Relaxed structures from a DFT study of Ni(cyclo[CCHCHCHCH])Cp adsorbed on Ni-terminated δ-Ni2Si(100) (axes b < a < c)

They can include metastable forms and reference structures, such as a clean host or a free molecule. Learned potentials proposed many of the starting structures, and made any amorphous part.

A slab (C10H9Ni73Si36), relaxed in rev-vdW-DF2 with the first 48 atoms held:
128
Lattice="13.1821 0 0 -5.6624 11.904 0 0 0 22.5" pbc="T T F"
Ni -0.02 1.707 6
Ni 10.021 3.691 6
Ni 6.881 5.675 6
Ni 3.74 7.659 6
Ni 0.599 9.643 6
Ni -2.542 11.627 6
Ni 4.464 1.849 6.646
Ni 1.323 3.833 6.646
Ni -1.818 5.817 6.646
Ni 8.223 7.801 6.646
Ni 5.083 9.785 6.646
Ni 1.942 11.769 6.646
Si 8.826 1.8 6.872
Si 5.686 3.784 6.872
Si 2.545 5.768 6.872
Si -0.596 7.752 6.872
Si -3.737 9.736 6.872
Si 6.305 11.72 6.872
Si 2.235 1.8 7.232
Si -0.905 3.784 7.232
Si 9.136 5.768 7.232
Si 5.995 7.752 7.232
Si 2.854 9.736 7.232
Si -0.286 11.72 7.232
Ni 11.055 1.849 7.459
Ni 7.914 3.833 7.459
Ni 4.773 5.817 7.459
Ni 1.632 7.801 7.459
Ni -1.508 9.785 7.459
Ni -4.649 11.769 7.459
Ni 6.571 1.707 8.104
Ni 3.43 3.691 8.104
Ni 0.289 5.675 8.104
Ni -2.851 7.659 8.104
Ni 7.19 9.643 8.104
Ni 4.049 11.627 8.104
Ni 3.47 0.277 8.508
Ni 0.33 2.261 8.508
Ni 10.371 4.245 8.508
Ni 7.23 6.229 8.508
Ni 4.09 8.213 8.508
Ni 0.949 10.197 8.508
Ni 12.169 0.135 9.154
Ni 9.028 2.119 9.154
Ni 5.887 4.103 9.154
Ni 2.747 6.087 9.154
Ni -0.394 8.071 9.154
Ni -3.535 10.055 9.154
Si 1.514 4.135 9.269
Si 5.282 10.1 9.284
Si 7.799 0.199 9.375
Si 4.673 2.151 9.362
Si -1.636 6.135 9.362
Si 8.442 8.12 9.373
Si 4.977 6.122 9.716
Si 1.82 8.116 9.719
Si 1.201 0.141 9.788
Si 11.223 2.137 9.788
Si 8.08 4.122 9.805
Si -1.319 10.059 9.804
Ni 2.423 2.099 9.922
Ni -0.716 4.081 9.922
Ni 6.201 8.04 9.903
Ni 3.027 10.046 9.904
Ni 5.562 0.091 9.956
Ni 9.305 6.053 9.956
Ni 6.898 2.21 10.532
Ni -2.537 8.17 10.532
Ni 9.992 0.251 10.593
Ni 3.877 4.207 10.574
Ni 0.561 6.298 10.569
Ni 7.547 10.123 10.592
Ni 10.067 3.771 11.036
Ni 3.748 7.671 10.969
Ni -2.49 11.704 11.036
Ni 0 1.738 11.06
Ni 6.762 5.694 11.13
Ni 0.666 9.551 11.126
Ni 1.298 3.791 11.496
Ni 5.062 9.751 11.476
Ni 4.423 1.88 11.617
Si 2.504 5.705 11.637
Ni -1.773 5.793 11.617
Ni 8.197 7.767 11.623
Ni 1.924 11.729 11.626
Si 6.28 11.68 11.974
Ni 11.018 1.847 12.23
Si 5.625 3.773 12.233
Ni 7.917 3.782 12.208
Si -0.582 7.693 12.232
Si 6.007 7.735 12.207
Si 2.84 9.736 12.21
Ni -1.556 9.766 12.208
Ni -4.635 11.735 12.23
Si 8.766 1.661 12.349
Si 2.225 1.8 12.263
Si -0.899 3.774 12.263
Si 9.143 5.741 12.284
Si -3.836 9.621 12.348
Si -0.312 11.715 12.284
Ni 4.599 5.888 12.539
Ni 1.761 7.682 12.526
Ni 6.522 1.701 12.891
Ni -2.837 7.611 12.891
Ni 3.288 3.79 12.972
Ni 0.442 5.591 12.967
Ni 7.044 9.697 13.035
Ni 4.163 11.519 13.036
Ni 4.163 8.308 13.488
C 3.253 6.827 14.248
C 3.765 5.47 14.502
C 1.797 6.746 14.478
C 2.657 4.585 14.798
C 1.436 5.377 14.788
C 6.588 10.78 14.814
C 5.337 11.571 14.814
H 4.774 5.287 14.885
H 1.225 7.596 14.861
H 10.982 0.733 15.047
C 6.246 9.421 15.015
C 4.255 10.681 15.016
H 7.558 11.22 15.047
C 4.779 9.305 15.137
H 2.744 3.682 15.408
H 0.573 5.098 15.398
H 6.926 8.648 15.374
H 3.265 10.964 15.374
H 4.385 8.682 15.945

A slab (C10H9Ni73Si36), relaxed in rev-vdW-DF2 with the first 48 atoms held:
128
Lattice="13.1821 0 0 -5.6624 11.904 0 0 0 22.5" pbc="T T F"
Ni -0.02 1.707 6
Ni 10.021 3.691 6
Ni 6.881 5.675 6
Ni 3.74 7.659 6
Ni 0.599 9.643 6
Ni -2.542 11.627 6
Ni 4.464 1.849 6.646
Ni 1.323 3.833 6.646
Ni -1.818 5.817 6.646
Ni 8.223 7.801 6.646
Ni 5.083 9.785 6.646
Ni 1.942 11.769 6.646
Si 8.826 1.8 6.872
Si 5.686 3.784 6.872
Si 2.545 5.768 6.872
Si -0.596 7.752 6.872
Si -3.737 9.736 6.872
Si 6.305 11.72 6.872
Si 2.235 1.8 7.232
Si -0.905 3.784 7.232
Si 9.136 5.768 7.232
Si 5.995 7.752 7.232
Si 2.854 9.736 7.232
Si -0.286 11.72 7.232
Ni 11.055 1.849 7.459
Ni 7.914 3.833 7.459
Ni 4.773 5.817 7.459
Ni 1.632 7.801 7.459
Ni -1.508 9.785 7.459
Ni -4.649 11.769 7.459
Ni 6.571 1.707 8.104
Ni 3.43 3.691 8.104
Ni 0.289 5.675 8.104
Ni -2.851 7.659 8.104
Ni 7.19 9.643 8.104
Ni 4.049 11.627 8.104
Ni 3.47 0.277 8.508
Ni 0.33 2.261 8.508
Ni 10.371 4.245 8.508
Ni 7.23 6.229 8.508
Ni 4.09 8.213 8.508
Ni 0.949 10.197 8.508
Ni 12.169 0.135 9.154
Ni 9.028 2.119 9.154
Ni 5.887 4.103 9.154
Ni 2.747 6.087 9.154
Ni -0.394 8.071 9.154
Ni -3.535 10.055 9.154
Si 4.662 2.164 9.284
Si 8.414 8.103 9.268
Si 7.822 0.184 9.374
Si 1.517 4.167 9.374
Si -1.609 6.118 9.362
Si 5.265 10.104 9.362
Si 1.202 0.18 9.716
Si -1.305 10.089 9.719
Si 11.244 2.123 9.805
Si 8.101 4.109 9.788
Si 4.942 6.105 9.788
Si 1.799 8.089 9.804
Ni 5.582 0.105 9.904
Ni 2.408 2.11 9.904
Ni 9.323 6.066 9.922
Ni 6.185 8.05 9.922
Ni -0.72 4.059 9.956
Ni 3.023 10.021 9.956
Ni 10.025 0.234 10.532
Ni 0.615 6.178 10.532
Ni 6.928 2.187 10.592
Ni 3.71 4.219 10.592
Ni -2.406 8.172 10.569
Ni 7.464 10.268 10.573
Ni 10.073 3.767 11.036
Ni 3.786 7.739 11.036
Ni -2.534 11.639 10.969
Ni 0.048 1.608 11.129
Ni 6.9 5.707 11.06
Ni 0.487 9.663 11.126
Ni 4.442 1.815 11.476
Ni 8.196 7.76 11.496
Ni 1.303 3.793 11.624
Ni -1.86 5.848 11.617
Si -3.776 9.672 11.637
Ni 5.127 9.762 11.616
Ni 1.914 11.736 11.625
Si 5.66 3.744 11.974
Si 2.217 1.802 12.208
Ni 11.007 1.83 12.208
Ni 7.927 3.799 12.23
Ni 4.736 5.814 12.23
Si -0.655 7.739 12.232
Ni 1.636 7.749 12.208
Si -0.278 11.705 12.21
Si 6.321 11.661 12.232
Si 8.727 1.685 12.349
Si -0.933 3.779 12.284
Si 2.484 5.628 12.349
Si 9.124 5.769 12.262
Si 5.999 7.742 12.262
Si 2.862 9.71 12.284
Ni -1.672 9.85 12.527
Ni -4.512 11.642 12.537
Ni 0.24 5.668 12.891
Ni 4.065 11.58 12.891
Ni 6.425 1.763 13.035
Ni 3.542 3.582 13.036
Ni -2.994 7.762 12.968
Ni 7.338 9.558 12.97
Ni 3.529 0.38 13.488
C -3.074 10.823 14.248
C -2.534 9.47 14.482
C -4.522 10.715 14.498
C 5.969 2.845 14.815
C 4.717 3.635 14.815
C -3.623 8.565 14.79
C 8.325 9.337 14.796
H -1.522 9.31 14.867
H -5.113 11.552 14.879
C 5.629 1.486 15.015
C 3.636 2.743 15.015
H 6.939 3.286 15.047
H 4.698 4.7 15.048
C 4.162 1.368 15.136
H 6.31 0.713 15.374
H 2.646 3.025 15.375
H -3.513 7.664 15.399
H 7.47 9.037 15.407
H 3.769 0.744 15.944

A slab (C10H9Ni73Si36), relaxed in rev-vdW-DF2 with the first 48 atoms held:
128
Lattice="13.1821 0 0 -5.6624 11.904 0 0 0 22.5" pbc="T T F"
Ni -0.02 1.707 6
Ni 10.021 3.691 6
Ni 6.881 5.675 6
Ni 3.74 7.659 6
Ni 0.599 9.643 6
Ni -2.542 11.627 6
Ni 4.464 1.849 6.646
Ni 1.323 3.833 6.646
Ni -1.818 5.817 6.646
Ni 8.223 7.801 6.646
Ni 5.083 9.785 6.646
Ni 1.942 11.769 6.646
Si 8.826 1.8 6.872
Si 5.686 3.784 6.872
Si 2.545 5.768 6.872
Si -0.596 7.752 6.872
Si -3.737 9.736 6.872
Si 6.305 11.72 6.872
Si 2.235 1.8 7.232
Si -0.905 3.784 7.232
Si 9.136 5.768 7.232
Si 5.995 7.752 7.232
Si 2.854 9.736 7.232
Si -0.286 11.72 7.232
Ni 11.055 1.849 7.459
Ni 7.914 3.833 7.459
Ni 4.773 5.817 7.459
Ni 1.632 7.801 7.459
Ni -1.508 9.785 7.459
Ni -4.649 11.769 7.459
Ni 6.571 1.707 8.104
Ni 3.43 3.691 8.104
Ni 0.289 5.675 8.104
Ni -2.851 7.659 8.104
Ni 7.19 9.643 8.104
Ni 4.049 11.627 8.104
Ni 3.47 0.277 8.508
Ni 0.33 2.261 8.508
Ni 10.371 4.245 8.508
Ni 7.23 6.229 8.508
Ni 4.09 8.213 8.508
Ni 0.949 10.197 8.508
Ni 12.169 0.135 9.154
Ni 9.028 2.119 9.154
Ni 5.887 4.103 9.154
Ni 2.747 6.087 9.154
Ni -0.394 8.071 9.154
Ni -3.535 10.055 9.154
Si 1.513 4.135 9.268
Si 5.282 10.1 9.285
Si 7.798 0.199 9.373
Si 4.672 2.15 9.363
Si -1.636 6.136 9.361
Si 8.441 8.12 9.375
Si 4.977 6.121 9.721
Si 1.821 8.116 9.716
Si 1.2 0.141 9.789
Si 11.223 2.137 9.788
Si 8.08 4.121 9.804
Si -1.32 10.059 9.805
Ni 2.421 2.098 9.922
Ni -0.717 4.082 9.921
Ni 6.2 8.04 9.905
Ni 3.026 10.046 9.903
Ni 5.561 0.091 9.956
Ni 9.304 6.053 9.956
Ni 6.896 2.211 10.532
Ni -2.539 8.17 10.532
Ni 9.991 0.251 10.592
Ni 3.874 4.202 10.567
Ni 0.563 6.301 10.574
Ni 7.546 10.123 10.594
Ni 10.066 3.77 11.036
Ni 3.746 7.67 10.969
Ni -2.49 11.704 11.036
Ni -0.002 1.738 11.06
Ni 6.772 5.696 11.123
Ni 0.666 9.541 11.131
Ni 1.292 3.793 11.495
Ni 5.059 9.75 11.477
Ni 4.42 1.88 11.619
Si 2.506 5.703 11.637
Ni -1.777 5.794 11.614
Ni 8.193 7.768 11.626
Ni 1.92 11.73 11.623
Si 6.279 11.679 11.976
Ni 11.016 1.845 12.231
Si 5.626 3.769 12.235
Ni 7.916 3.781 12.209
Si -0.582 7.693 12.229
Si 5.999 7.737 12.212
Si 2.832 9.739 12.206
Ni -1.559 9.766 12.209
Ni -4.637 11.735 12.23
Si 8.764 1.66 12.349
Si 2.221 1.803 12.262
Si -0.905 3.774 12.262
Si 9.142 5.742 12.283
Si -0.315 11.714 12.284
Si -3.839 9.62 12.352
Ni 4.616 5.876 12.519
Ni 1.773 7.669 12.542
Ni 6.521 1.698 12.891
Ni -2.837 7.611 12.89
Ni 3.283 3.799 12.967
Ni 0.428 5.589 12.971
Ni 7.041 9.696 13.037
Ni 4.16 11.518 13.036
Ni 4.132 8.32 13.486
C 3.163 6.875 14.243
C 3.721 5.525 14.466
C 1.722 6.75 14.51
C 2.646 4.608 14.784
C 1.404 5.366 14.801
C 6.584 10.766 14.819
C 5.338 11.566 14.817
H 4.734 5.381 14.855
H 1.117 7.58 14.886
H 10.989 0.727 15.048
C 6.232 9.41 15.018
C 4.25 10.682 15.015
C 4.764 9.303 15.136
H 7.556 11.199 15.056
H 2.77 3.708 15.392
H 0.554 5.054 15.413
H 6.906 8.63 15.375
H 3.261 10.973 15.373
H 4.365 8.682 15.943
